Relaxed structures: Si/Si0.6875Ge0.3125 on Si0.25Ge0.75(001)

Each layer is strained to the substrate's lattice, and an alloy is one quasirandom cell.

A superlattice of the two layers (Ge16Si80), relaxed in r2SCAN:
96
Lattice="7.9139 0 0 0 7.9139 0 0 0 32.1637" pbc="T T T"
Si 3.947 0.023 0.68
Si 3.953 3.936 0.675
Si 0.006 3.96 0.664
Si 0.012 7.911 0.66
Si 1.975 0.005 2.004
Si 5.94 0 1.983
Si 1.978 3.952 1.999
Si 5.938 3.959 1.987
Si 1.974 1.98 3.329
Si 5.941 1.978 3.312
Si 1.98 5.935 3.319
Si 5.935 5.937 3.313
Si 3.961 1.979 4.64
Si 7.911 1.98 4.649
Si -0.001 5.935 4.641
Si 3.959 5.936 4.642
Si 3.958 0.001 5.966
Si 3.959 3.957 5.967
Si 7.913 3.959 5.97
Si 7.913 7.913 5.969
Si 1.98 0 7.291
Si 5.935 0 7.292
Si 1.979 3.958 7.293
Si 5.935 3.958 7.294
Si 1.979 1.978 8.617
Si 5.935 1.978 8.616
Si 1.98 5.937 8.619
Si 5.934 5.936 8.617
Si 3.958 1.978 9.943
Si 7.913 1.977 9.94
Si 3.959 5.936 9.944
Si 7.912 5.937 9.941
Si 3.96 0 11.27
Si 7.91 0.001 11.269
Si 3.958 3.957 11.268
Si 7.912 3.956 11.261
Si 1.978 -0.001 12.587
Si 5.935 0.002 12.603
Si 1.974 3.957 12.585
Si 5.939 3.955 12.591
Si 1.976 1.978 13.907
Si 5.936 1.984 13.929
Si 1.974 5.935 13.91
Si 5.939 5.929 13.921
Si 0.011 1.979 15.247
Si 3.945 1.998 15.237
Si 0.004 5.934 15.248
Si 3.951 5.914 15.227
Si 0.005 0.001 16.574
Si 0.03 3.955 16.57
Si 3.924 3.961 16.568
Ge 3.95 7.908 16.593
Si 5.97 0.003 17.915
Si 1.977 3.977 17.929
Ge 5.933 3.95 17.903
Si 1.941 7.892 17.939
Ge 5.94 1.947 19.319
Ge 1.972 1.974 19.298
Si 1.947 5.938 19.275
Ge 5.967 5.963 19.293
Si 3.952 1.939 20.677
Si 0.004 1.994 20.683
Si 0.028 5.918 20.661
Ge 3.927 5.975 20.653
Ge 3.954 3.933 22.008
Si 0.004 3.959 21.99
Ge 0.009 7.91 22.04
Si 3.95 0.021 22.061
Si 2.001 0.004 23.408
Si 5.915 0.001 23.403
Ge 1.945 3.953 23.401
Ge 5.969 3.957 23.395
Si 1.976 5.962 24.743
Si 5.938 5.959 24.748
Si 1.972 1.952 24.75
Si 5.942 1.956 24.755
Si 0.007 1.961 26.082
Si 3.95 1.996 26.063
Si 3.954 5.918 26.056
Si 0.003 5.954 26.075
Si 0.004 0 27.428
Si 0.028 3.957 27.377
Si 3.928 3.961 27.392
Ge 3.953 7.909 27.427
Si 1.971 3.979 28.742
Ge 5.942 3.953 28.723
Si 5.963 0.003 28.761
Si 1.95 7.894 28.78
Ge 1.973 1.986 30.125
Si 1.949 5.929 30.102
Ge 5.967 5.955 30.127
Ge 5.941 1.958 30.15
Si 0.007 1.982 31.516
Si 3.951 1.978 31.507
Si 0.032 5.932 31.493
Ge 3.925 5.938 31.486
